Relaxed structures from a DFT study of interstitial O in a stack of amorphous Ta2O5 between TiN(001) electrodes

They can include metastable forms and reference structures, such as a clean host or a free molecule. Learned potentials proposed many of the starting structures, and made any amorphous part.

A periodic cell (N65O101Ta40Ti65), relaxed in r2SCAN:
271
Lattice="10.79 0 0 0 10.79 0 -0.1678 -0.109 26.7477" pbc="T T T"
N 3.045 3.83 0.01
Ti 5.121 4.261 0.018
Ti 9.254 5.07 0.033
N 0.574 5.482 0.048
Ti 5.971 0.071 0.08
N 8.028 0.487 0.098
Ti 10.086 0.878 0.095
N 1.399 1.358 0.06
Ti 7.666 2.594 0.061
N 7.192 4.66 0.07
N 4.698 6.305 0.068
Ti 6.692 6.657 0.075
Ti 0.138 7.565 0.072
Ti 4.237 8.428 0.092
Ti 8.458 9.259 0.063
N 10.477 9.64 0.054
Ti 1.748 10.147 0.054
N 3.852 10.487 0.117
N 3.462 1.763 2.106
Ti 5.543 2.151 2.108
N 7.614 2.579 2.127
Ti 9.689 3.023 2.1
N 0.975 3.42 2.087
Ti 3.037 3.826 2.145
N 5.12 4.238 2.109
Ti 7.194 4.64 2.144
N 9.276 5.067 2.115
Ti 0.571 5.49 2.108
N 2.628 5.901 2.094
Ti 4.684 6.306 2.143
N 6.769 6.734 2.091
Ti 8.865 7.121 2.061
N 0.142 7.565 2.127
Ti 2.206 7.982 2.11
Ti 6.338 8.826 2.059
N 8.433 9.215 2.099
Ti 10.505 9.639 2.143
N 1.788 10.064 2.131
N 5.948 0.095 2.157
Ti 8.019 0.514 2.175
N 10.1 0.928 2.153
Ti 1.403 1.348 2.17
N 4.275 8.399 2.151
Ti 3.861 10.494 2.162
N 1.384 1.344 4.246
N 5.537 2.166 4.248
Ti 7.616 2.583 4.221
N 9.687 3.002 4.228
Ti 0.959 3.413 4.232
N 3.042 3.832 4.223
Ti 5.117 4.249 4.239
N 7.198 4.664 4.219
Ti 9.278 5.079 4.236
N 4.7 6.325 4.234
Ti 6.772 6.75 4.202
N 8.855 7.151 4.215
Ti 0.128 7.573 4.2
N 2.212 7.981 4.238
Ti 4.304 8.397 4.248
N 6.366 8.809 4.236
Ti 8.434 9.216 4.214
Ti 1.789 10.055 4.238
Ti 5.955 0.086 4.271
N 8.025 0.507 4.263
Ti 10.099 0.921 4.254
Ti 3.469 1.762 4.268
N 0.554 5.496 4.255
Ti 2.627 5.908 4.252
N 10.509 9.634 4.284
N 3.873 10.472 4.282
Ti 1.381 1.334 6.328
Ti 3.023 3.829 6.303
N 5.116 4.256 6.317
Ti 7.212 4.674 6.293
N 9.266 5.083 6.341
Ti 4.704 6.356 6.333
N 1.798 10.053 6.343
N 5.962 0.087 6.394
Ti 8.028 0.5 6.357
N 10.101 0.922 6.393
N 3.458 1.763 6.361
Ti 5.56 2.162 6.394
N 7.622 2.588 6.357
Ti 9.675 3.006 6.354
N 0.958 3.419 6.365
Ti 0.536 5.51 6.415
N 2.63 5.909 6.364
N 6.779 6.747 6.356
Ti 8.842 7.157 6.353
N 0.138 7.563 6.353
Ti 2.213 7.983 6.355
N 4.295 8.398 6.403
Ti 6.381 8.819 6.381
N 8.439 9.219 6.392
Ti 3.885 10.464 6.407
Ti 10.515 9.609 6.456
Ti 5.119 4.345 8.335
N 7.194 4.665 8.321
N 1.389 1.353 8.427
Ti 3.358 1.878 8.41
Ti 7.696 2.655 8.44
N 3.018 3.845 8.379
Ti 9.209 5.073 8.407
Ti 2.665 5.886 8.416
N 8.844 7.136 8.438
N 2.225 7.964 8.424
Ti 1.777 10.039 8.424
Ti 6.111 0.057 8.478
N 8.05 0.53 8.496
Ti 10.079 0.984 8.487
N 5.56 2.204 8.477
N 9.693 3.008 8.467
Ti 0.942 3.352 8.461
N 4.69 6.324 8.469
Ti 6.763 6.73 8.509
Ti 0.16 7.536 8.481
Ti 4.311 8.304 8.531
N 6.379 8.798 8.505
N 10.493 9.636 8.508
N 3.886 10.491 8.527
N 0.555 5.46 8.586
Ti 8.402 9.164 8.562
O 3.596 1.731 10.438
O 4.843 4.101 10.361
O 6.699 6.204 10.443
O 5.829 0.32 10.511
Ta 5.691 2.286 10.538
O 9.33 5.105 10.528
O 1.803 10.021 10.51
Ta 3.662 10.57 10.529
O 7.372 3.176 10.639
O 0.243 7.507 10.6
Ta 10.653 9.49 10.568
O 10.389 0.802 10.671
O 0.857 3.435 10.661
Ta 0.502 5.567 10.696
O 2.511 5.664 10.738
O 4.273 8.706 10.678
O 8.664 9.22 10.697
Ta 7.723 5.262 11.597
Ta 4.065 5.093 11.748
Ta 0.424 2.034 11.908
O 5.408 2.061 12.438
O 4.541 6.753 12.357
O 8.225 6.99 12.358
O 4.277 10.577 12.517
O 1.484 0.679 12.645
O 6.041 4.645 12.605
O 0.165 5.286 12.607
O 10.328 9.346 12.575
Ta 8.323 8.838 12.685
Ta 4.296 8.589 12.76
O 6.347 9.199 12.765
O 9.732 2.514 12.958
O 2.424 8.809 12.967
O 8.019 0.164 13.123
O 3.39 4.082 13.098
Ta 6.064 0.485 13.218
O 1.225 3.144 13.615
O 8.371 4.572 13.562
Ta 1.102 9.938 13.884
Ta 10.394 4.237 14.099
O 7.095 2.224 14.237
Ta 6.601 4.185 14.432
O 8.689 8.542 14.53
O 10.375 0.266 14.555
O 4.458 8.183 14.601
Ta 8.809 1.247 14.696
O 5.501 0.079 14.926
Ta 2.699 3.83 14.93
O 6.119 6.017 14.887
O 0.526 8.435 14.945
O 9.973 5.949 15.032
O 4.922 3.616 15.297
O 2.123 10.573 15.327
O 3.362 5.614 15.35
O 9.508 2.924 15.528
O 0.948 4.283 15.671
Ta 9.869 7.598 15.763
O 2.879 2.234 15.921
Ta 4.704 6.845 15.918
O 7.879 0.29 15.967
O 7.187 4.157 16.422
Ta 6.055 10.604 16.789
O 8.154 7.396 16.861
O 5.436 8.728 16.922
Ta 2.144 0.788 16.972
O 0.485 1.583 16.964
O 5.805 1.713 17.196
Ta 5.553 3.519 17.336
O 3.347 7.348 17.279
Ta 10.366 3.344 17.404
O 5.692 5.858 17.438
O 9.296 4.962 17.512
O 0.036 7.655 17.495
O 4.11 10.715 17.476
Ta 7.643 5.875 17.709
O 3.734 3.88 17.839
O 1.9 9.746 17.87
Ta 3.71 8.891 18.209
O 1.047 4.033 18.302
O 10.068 10.101 18.293
O 7.186 10.39 18.311
O 2.296 1.601 18.881
O 9.581 2.695 18.91
Ta 0.471 8.721 18.989
O 6.152 3.658 19.129
Ta 2.605 3.699 19.326
O 7.827 6.38 19.515
Ta 8.611 10.228 19.544
O 5.019 8.817 19.608
O 2.468 8.177 19.693
O 9.468 8.479 19.939
O 2.741 5.363 20.08
O 0.426 7.038 20.25
O 0.997 10.31 20.307
O 6.031 1.012 20.393
O 9.751 4.758 20.417
O 9.191 0.901 20.475
O 3.858 2.774 20.544
Ta 2.134 0.859 20.742
Ta 9.365 6.523 20.683
Ta 5.767 2.84 20.944
O 7.391 9.499 20.865
O 3.68 10.695 20.949
Ta 9.488 2.803 20.976
O 1.168 2.931 20.953
Ta 5.587 10.008 20.957
O 7.719 3.066 21.231
Ta 2.249 6.908 21.218
O 5.616 4.521 22.052
O 3.88 6.576 22.119
O 1.157 5.603 22.274
O 8.906 6.699 22.479
O 1.613 1.047 22.59
O 1.903 8.168 22.64
O 9.784 1.653 22.709
O 5.514 1.97 22.689
O 9.949 3.903 22.666
O 5.482 9.24 22.662
O 10.163 9.58 22.734
Ta 1.3 3.82 22.773
O 3.096 4.024 23.047
Ta 4.644 5.334 23.394
Ta 0.195 0.093 23.525
O 5.817 6.706 24.217
Ta 9.403 2.864 24.306
Ta 9.042 6.892 24.424
O 7.864 8.467 24.447
Ta 5.397 1.914 24.54
Ta 2.092 7.934 24.522
Ta 5.903 8.75 24.474
O 0.666 3.292 24.567
O 7.546 2.474 24.672
O 5.119 3.957 24.742
O 9.008 4.968 24.727
O 2.743 6.124 24.679
O 0.045 7.368 24.665
O 3.939 8.524 24.748
O 5.867 -0.032 24.772
O 3.59 1.617 24.784
O 1.397 9.862 24.752
O 9.905 0.953 24.904
N 9.53 2.919 26.603
N 8.682 7.019 26.579
N 6.153 8.667 26.627
Ti 3.242 1.625 26.675
N 5.412 2.042 26.727
Ti 0.849 3.326 26.711
Ti 2.521 5.738 26.703
N 2.02 7.893 26.7

A periodic cell (N65O101Ta40Ti65), relaxed in r2SCAN:
271
Lattice="10.79 0 0 0 10.79 0 -0.1678 -0.109 26.7477" pbc="T T T"
Ti 10.138 0.872 0.032
N 1.448 1.357 0.005
N 3.092 3.833 0.024
Ti 5.176 4.292 0.014
Ti 2.733 5.848 0.004
Ti 4.345 8.405 0.02
N 10.533 9.666 -0.001
Ti 5.996 0.07 0.12
N 8.086 0.525 0.109
Ti 7.669 2.599 0.096
N 7.233 4.68 0.085
N 0.601 5.496 0.056
N 4.749 6.318 0.051
Ti 0.179 7.583 0.051
Ti 1.852 10.133 0.065
N 3.92 10.477 0.109
Ti 9.715 3.044 2.035
Ti 8.902 7.147 2.05
N 10.144 0.942 2.117
Ti 1.436 1.352 2.144
N 3.502 1.769 2.106
Ti 5.582 2.176 2.116
N 1.017 3.432 2.084
Ti 3.086 3.839 2.147
N 5.164 4.257 2.113
N 9.314 5.095 2.122
Ti 0.602 5.509 2.106
N 2.672 5.91 2.102
Ti 4.748 6.323 2.141
N 6.813 6.754 2.098
N 0.175 7.577 2.114
Ti 2.251 7.984 2.103
N 4.326 8.404 2.127
Ti 6.391 8.829 2.147
N 8.476 9.235 2.09
Ti 10.542 9.651 2.115
N 1.833 10.067 2.121
N 5.993 0.103 2.172
Ti 8.078 0.516 2.178
N 7.646 2.596 2.153
Ti 7.234 4.676 2.152
Ti 3.903 10.495 2.161
N 1.422 1.353 4.232
Ti 7.659 2.595 4.236
N 9.726 3.016 4.21
Ti 0.993 3.422 4.223
N 3.078 3.839 4.224
Ti 5.152 4.257 4.242
N 7.237 4.677 4.221
Ti 2.666 5.917 4.236
N 4.739 6.337 4.237
Ti 6.813 6.758 4.216
N 8.892 7.164 4.211
Ti 0.166 7.587 4.185
N 2.249 7.99 4.232
Ti 8.476 9.233 4.239
Ti 1.831 10.067 4.216
Ti 5.987 0.105 4.261
N 8.063 0.518 4.264
Ti 10.141 0.932 4.25
Ti 3.501 1.769 4.265
N 5.573 2.18 4.253
Ti 9.32 5.093 4.273
N 0.591 5.508 4.254
Ti 4.336 8.404 4.252
N 6.405 8.82 4.256
N 10.548 9.647 4.268
N 3.911 10.481 4.283
Ti 1.411 1.345 6.319
Ti 3.054 3.837 6.301
N 5.146 4.265 6.319
Ti 7.239 4.683 6.291
N 9.299 5.092 6.346
Ti 4.734 6.358 6.342
Ti 2.246 7.991 6.349
N 1.832 10.062 6.336
N 5.995 0.097 6.399
Ti 8.068 0.516 6.354
N 10.134 0.932 6.384
N 3.49 1.772 6.358
Ti 5.592 2.172 6.401
N 7.656 2.599 6.36
Ti 9.709 3.019 6.358
N 0.989 3.428 6.362
Ti 0.576 5.523 6.413
N 2.664 5.919 6.36
N 6.809 6.756 6.372
Ti 8.877 7.164 6.354
N 0.171 7.573 6.351
N 4.326 8.406 6.407
Ti 6.41 8.827 6.36
N 8.475 9.23 6.399
Ti 3.911 10.473 6.412
Ti 10.556 9.616 6.451
Ti 5.148 4.345 8.34
N 7.222 4.672 8.323
N 1.417 1.359 8.421
Ti 3.385 1.879 8.41
Ti 7.722 2.663 8.431
N 3.045 3.851 8.374
Ti 9.236 5.087 8.397
Ti 2.691 5.892 8.423
N 8.872 7.146 8.443
N 2.255 7.972 8.421
Ti 1.805 10.048 8.426
Ti 6.144 0.072 8.488
N 8.077 0.538 8.491
Ti 10.112 0.994 8.482
N 5.588 2.208 8.482
N 9.721 3.015 8.469
Ti 0.971 3.359 8.462
N 4.718 6.329 8.471
Ti 6.789 6.735 8.519
Ti 0.192 7.549 8.487
Ti 4.34 8.31 8.53
N 6.407 8.806 8.498
N 10.519 9.646 8.504
N 3.914 10.496 8.524
N 0.582 5.466 8.577
Ti 8.426 9.166 8.552
O 3.623 1.734 10.437
O 4.848 4.103 10.363
O 6.704 6.202 10.447
O 5.847 0.321 10.512
Ta 5.701 2.289 10.545
O 9.351 5.113 10.524
O 1.824 10.03 10.511
Ta 3.69 10.564 10.527
O 0.268 7.516 10.601
Ta 10.674 9.493 10.563
O 10.407 0.806 10.658
O 7.379 3.22 10.67
O 0.882 3.44 10.659
Ta 0.526 5.576 10.679
O 2.534 5.676 10.725
O 4.293 8.707 10.692
O 8.68 9.226 10.686
Ta 7.725 5.214 11.571
Ta 4.076 5.097 11.755
Ta 0.438 2.034 11.901
O 8.227 6.982 12.34
O 5.416 2.056 12.442
O 4.533 6.759 12.377
O 4.277 10.577 12.53
O 6.024 4.65 12.605
O 0.175 5.302 12.6
O 10.322 9.335 12.572
O 1.472 0.668 12.663
Ta 8.311 8.811 12.662
Ta 4.296 8.589 12.786
O 6.345 9.194 12.774
O 9.734 2.524 12.923
O 2.42 8.8 12.971
O 8.008 0.164 13.131
O 3.371 4.098 13.099
Ta 6.054 0.483 13.25
O 8.351 4.57 13.534
O 1.221 3.145 13.608
Ta 1.075 9.909 13.871
Ta 10.378 4.247 14.057
O 7.077 2.216 14.258
Ta 6.58 4.195 14.434
O 8.669 8.536 14.521
O 10.363 0.259 14.556
O 4.449 8.19 14.635
Ta 8.784 1.217 14.698
Ta 2.687 3.808 14.927
O 6.077 6.007 14.901
O 0.497 8.405 14.94
O 5.504 0.055 14.958
O 9.947 5.932 15.031
O 4.879 3.609 15.254
O 2.099 10.506 15.339
O 3.321 5.612 15.384
O 9.473 2.931 15.478
O 0.911 4.252 15.671
Ta 9.827 7.59 15.754
O 2.85 2.189 15.876
O 7.879 0.267 15.992
Ta 4.651 6.841 15.951
O 7.145 4.147 16.42
O 8.095 7.373 16.837
Ta 6.054 10.596 16.834
O 0.465 1.586 16.923
Ta 2.117 0.744 16.951
O 5.458 8.744 17
O 5.747 1.709 17.159
Ta 10.346 3.357 17.285
Ta 5.484 3.51 17.313
O 3.347 7.39 17.328
O 5.641 5.83 17.44
O 9.265 4.967 17.502
O -0.063 7.721 17.518
O 4.082 10.697 17.513
Ta 7.599 5.863 17.701
O 3.649 3.842 17.796
O 1.862 9.739 17.93
O 0.973 4.03 18.275
Ta 3.716 8.902 18.319
O 10.043 10.192 18.394
O 7.193 10.496 18.388
O 2.218 1.56 18.84
O 9.434 2.667 18.751
Ta 0.406 8.764 19.021
O 6.051 3.603 19.097
Ta 2.521 3.664 19.301
O 7.753 6.373 19.513
O 2.382 8.124 19.733
O 4.982 8.673 19.708
Ta 8.579 10.34 19.656
O 9.338 8.535 19.955
O 2.665 5.321 20.072
O 0.298 7.078 20.33
O 0.924 10.303 20.359
O 5.871 0.899 20.474
O 3.745 2.678 20.512
O 9.661 4.839 20.579
Ta 2.102 0.847 20.677
O 9.282 0.969 20.672
Ta 9.378 2.902 20.714
O 3.579 10.579 20.72
O 1.071 2.916 20.783
Ta 9.215 6.652 20.751
Ta 5.68 2.708 20.88
O 7.409 9.742 21.038
O 7.625 3.081 21.081
Ta 2.138 6.846 21.205
Ta 5.516 9.827 21.181
O 5.412 4.471 21.912
O 3.738 6.498 22.174
O 1.053 5.387 22.267
O 6.036 8.177 22.418
O 8.82 6.891 22.527
O 1.53 1.244 22.577
O 9.95 2.992 22.628
O 5.591 2.084 22.723
Ta 1.136 3.611 22.715
O 1.795 8.053 22.656
O 10.367 9.825 22.763
O 3.023 3.699 22.937
O 4.938 10.216 22.913
Ta 4.304 5.002 23.253
Ta 0.499 0.097 23.747
Ta 5.895 8.899 24.103
Ta 5.466 1.888 24.548
Ta 8.642 7.004 24.535
Ta 1.915 7.729 24.534
O 0.666 3.41 24.585
O 9.027 5.013 24.612
O 2.721 5.992 24.647
O 7.982 8.902 24.626
O 9.961 1.075 24.711
O 7.502 2.507 24.727
Ta 9.341 3.062 24.665
O 5.106 4.035 24.733
O 6.71 6.75 24.673
O 0.006 7.389 24.702
O 4.173 8.295 24.744
O 1.692 9.769 24.749
O 3.635 1.623 24.794
O 6.018 0.035 24.892
N 8.711 7.082 26.649
Ti 3.293 1.649 26.667
N 5.435 2.062 26.742
N 9.567 2.918 26.688
Ti 0.913 3.354 26.722
Ti 9.114 4.997 26.731
Ti 6.579 6.603 26.743
N 2.083 7.869 26.673
N 6.2 8.712 26.737
Ti 8.289 9.202 26.698

A periodic cell (N65O101Ta40Ti65), relaxed in r2SCAN:
271
Lattice="10.79 0 0 0 10.79 0 -0.1678 -0.109 26.7477" pbc="T T T"
Ti 10.052 0.906 0.038
N 1.379 1.388 0.012
N 3.034 3.872 0.029
Ti 5.089 4.312 0.028
Ti 9.22 5.165 0.021
Ti 8.444 9.251 0.033
N 10.463 9.682 0.021
Ti 5.947 0.157 0.102
N 8.011 0.536 0.075
Ti 7.613 2.646 0.067
N 7.166 4.709 0.076
N 0.53 5.521 0.073
N 4.651 6.346 0.111
Ti 6.675 6.707 0.076
Ti 4.201 8.443 0.114
Ti 1.759 10.157 0.087
N 3.843 10.521 0.129
Ti 9.659 3.052 2.023
N 10.081 0.958 2.122
N 3.44 1.798 2.108
Ti 5.53 2.191 2.09
N 7.588 2.618 2.139
N 0.952 3.455 2.09
N 5.099 4.277 2.112
N 9.248 5.116 2.12
Ti 0.537 5.525 2.115
N 2.598 5.936 2.118
N 6.739 6.773 2.125
Ti 8.828 7.162 2.114
N 0.103 7.6 2.096
Ti 6.315 8.865 2.088
N 8.413 9.251 2.091
Ti 10.48 9.679 2.122
N 1.766 10.094 2.139
N 5.93 0.134 2.171
Ti 8.012 0.546 2.164
Ti 1.371 1.384 2.151
Ti 3.017 3.864 2.163
Ti 7.172 4.692 2.155
Ti 4.661 6.346 2.166
Ti 2.178 8.005 2.156
N 4.246 8.433 2.169
Ti 3.842 10.527 2.172
N 1.364 1.374 4.239
N 5.518 2.198 4.247
Ti 7.597 2.617 4.234
N 9.668 3.032 4.211
Ti 0.939 3.438 4.23
N 3.019 3.86 4.231
Ti 5.095 4.276 4.245
N 7.18 4.694 4.226
Ti 6.757 6.777 4.223
N 8.834 7.181 4.232
Ti 0.107 7.605 4.202
N 6.348 8.842 4.25
Ti 8.424 9.25 4.215
Ti 1.763 10.087 4.232
Ti 5.939 0.124 4.279
N 8.008 0.539 4.256
Ti 10.079 0.954 4.255
Ti 3.45 1.789 4.27
Ti 9.264 5.105 4.255
N 0.533 5.526 4.262
Ti 2.599 5.932 4.271
N 4.677 6.354 4.251
N 2.188 8.009 4.254
Ti 4.277 8.427 4.252
N 10.49 9.664 4.275
N 3.854 10.502 4.29
Ti 1.365 1.36 6.327
Ti 3.006 3.851 6.305
N 5.098 4.28 6.323
Ti 7.196 4.694 6.297
N 9.251 5.106 6.344
Ti 4.685 6.381 6.347
Ti 8.83 7.181 6.346
Ti 2.193 8.006 6.347
N 1.782 10.078 6.345
N 5.947 0.112 6.395
Ti 8.017 0.529 6.351
N 10.086 0.946 6.388
N 3.442 1.786 6.365
Ti 5.546 2.182 6.405
N 7.608 2.613 6.358
Ti 9.659 3.03 6.363
N 0.941 3.441 6.369
Ti 0.525 5.532 6.429
N 2.613 5.932 6.376
N 6.763 6.771 6.372
N 0.122 7.588 6.363
N 4.28 8.423 6.414
Ti 6.367 8.848 6.384
N 8.425 9.245 6.396
Ti 3.866 10.486 6.414
Ti 10.5 9.635 6.457
Ti 5.11 4.359 8.341
N 7.182 4.684 8.324
N 1.376 1.371 8.427
Ti 3.345 1.892 8.416
Ti 7.681 2.676 8.437
N 3.005 3.863 8.381
Ti 9.2 5.09 8.405
Ti 2.652 5.907 8.426
N 8.834 7.159 8.439
N 2.213 7.983 8.424
Ti 1.766 10.056 8.429
Ti 6.101 0.082 8.476
N 8.039 0.547 8.493
Ti 10.067 1.006 8.481
N 5.547 2.221 8.486
N 9.681 3.027 8.475
Ti 0.929 3.368 8.47
N 4.68 6.341 8.48
Ti 6.751 6.752 8.511
Ti 0.146 7.554 8.494
Ti 4.298 8.323 8.541
N 6.368 8.817 8.505
N 10.481 9.658 8.506
N 3.874 10.509 8.535
N 0.543 5.475 8.583
Ti 8.392 9.181 8.566
O 4.836 4.106 10.364
O 6.697 6.214 10.444
O 5.823 0.323 10.511
O 3.592 1.741 10.454
Ta 5.683 2.287 10.548
O 9.33 5.108 10.53
O 1.799 10.028 10.512
Ta 3.658 10.575 10.537
O 7.364 3.2 10.646
O 0.235 7.515 10.606
Ta 10.65 9.493 10.563
O 10.388 0.805 10.67
O 0.857 3.439 10.661
Ta 0.496 5.574 10.684
O 2.508 5.681 10.745
O 4.271 8.71 10.68
O 8.657 9.222 10.7
Ta 7.71 5.24 11.576
Ta 4.055 5.1 11.741
Ta 0.44 2.024 11.902
O 4.573 6.749 12.344
O 8.23 6.97 12.359
O 5.427 2.046 12.45
O 4.288 10.567 12.531
O 6.043 4.632 12.6
O 0.168 5.285 12.612
O 10.329 9.328 12.576
O 1.486 0.661 12.654
Ta 8.332 8.809 12.677
Ta 4.31 8.578 12.76
O 6.359 9.181 12.758
O 2.435 8.782 12.948
O 9.749 2.492 12.955
O 8.035 0.138 13.131
O 3.395 4.073 13.088
Ta 6.08 0.462 13.231
O 8.384 4.546 13.55
O 1.24 3.138 13.605
Ta 1.113 9.898 13.869
Ta 10.406 4.226 14.081
O 7.111 2.183 14.247
Ta 6.625 4.147 14.407
O 8.694 8.516 14.537
O 10.397 0.231 14.567
O 4.459 8.142 14.601
Ta 8.83 1.205 14.699
O 5.549 0.001 14.937
Ta 2.729 3.793 14.918
O 6.124 5.976 14.884
O 0.537 8.378 14.917
O 9.995 5.906 15.069
O 4.931 3.562 15.255
O 2.149 10.484 15.322
O 3.378 5.567 15.357
O 9.523 2.894 15.517
O 0.961 4.214 15.69
Ta 9.874 7.58 15.756
O 2.911 2.159 15.858
Ta 4.731 6.807 15.918
O 7.918 0.239 15.976
O 7.202 4.112 16.387
O 8.143 7.302 16.83
Ta 6.107 10.52 16.804
Ta 2.192 0.741 16.942
O 0.533 1.552 16.916
O 5.466 8.637 16.938
O 5.823 1.624 17.146
Ta 10.439 3.315 17.329
Ta 5.559 3.436 17.276
O 3.348 7.283 17.277
O 5.704 5.781 17.444
O 9.311 4.878 17.541
O -0.022 7.745 17.515
O 4.148 10.623 17.481
Ta 7.651 5.803 17.708
O 3.748 3.769 17.789
O 1.922 9.69 17.869
Ta 3.716 8.809 18.219
O 1.087 4.031 18.295
O 7.261 10.312 18.322
O 10.104 10.182 18.449
O 2.318 1.496 18.823
O 9.632 2.594 18.835
Ta 0.527 8.743 19.032
O 6.195 3.507 19.051
Ta 2.626 3.669 19.317
O 7.898 6.363 19.501
O 5.017 8.691 19.634
O 2.481 8.116 19.72
Ta 8.618 10.227 19.652
O 9.547 8.508 20.022
O 2.945 5.318 20.06
O 0.475 6.945 20.179
O 1.119 10.334 20.333
O 6.133 0.801 20.383
O 3.866 2.534 20.413
O 9.75 4.735 20.595
Ta 2.245 0.908 20.72
O 9.196 0.873 20.707
Ta 9.42 6.564 20.672
Ta 5.777 2.637 20.826
Ta 9.436 2.808 20.811
O 1.318 2.925 20.814
O 7.413 9.346 20.891
Ta 5.586 9.837 21.002
O 3.741 10.664 21.07
O 7.686 3.046 21.16
Ta 2.27 6.756 21.239
O 5.383 4.352 21.643
O 1.195 5.397 22.179
O 3.922 6.52 22.263
O 9.202 6.975 22.46
O 1.639 1.325 22.617
O 1.876 8.048 22.586
O 5.544 1.954 22.658
O 10.032 2.902 22.651
O 6.969 5.844 22.731
O 5.491 9.086 22.707
O 10.466 9.923 22.697
Ta 1.476 3.623 22.807
O 3.204 3.929 23.03
Ta 5.097 5.319 23.151
Ta 0.525 0.193 23.742
Ta 8.097 6.67 24.014
O 7.833 8.573 24.438
Ta 5.381 1.997 24.525
Ta 1.932 7.803 24.484
Ta 9.354 3.019 24.624
O 0.698 3.419 24.605
O 5.2 4.06 24.637
O 8.964 5.025 24.63
Ta 5.842 8.891 24.608
O 9.909 1.064 24.708
O 7.502 2.512 24.676
O 6.152 6.741 24.718
O 5.822 0.044 24.753
O 3.571 1.68 24.777
O 2.539 6.055 24.788
O 0.115 7.488 24.783
O 3.98 8.392 24.82
O 1.646 9.853 24.774
N 8.612 7.072 26.647
Ti 3.236 1.659 26.684
N 5.375 2.109 26.718
N 9.517 2.961 26.651
Ti 0.877 3.376 26.716
Ti 2.477 5.778 26.7
Ti -0.094 7.494 26.723
N 1.998 7.914 26.735
N 6.12 8.746 26.708
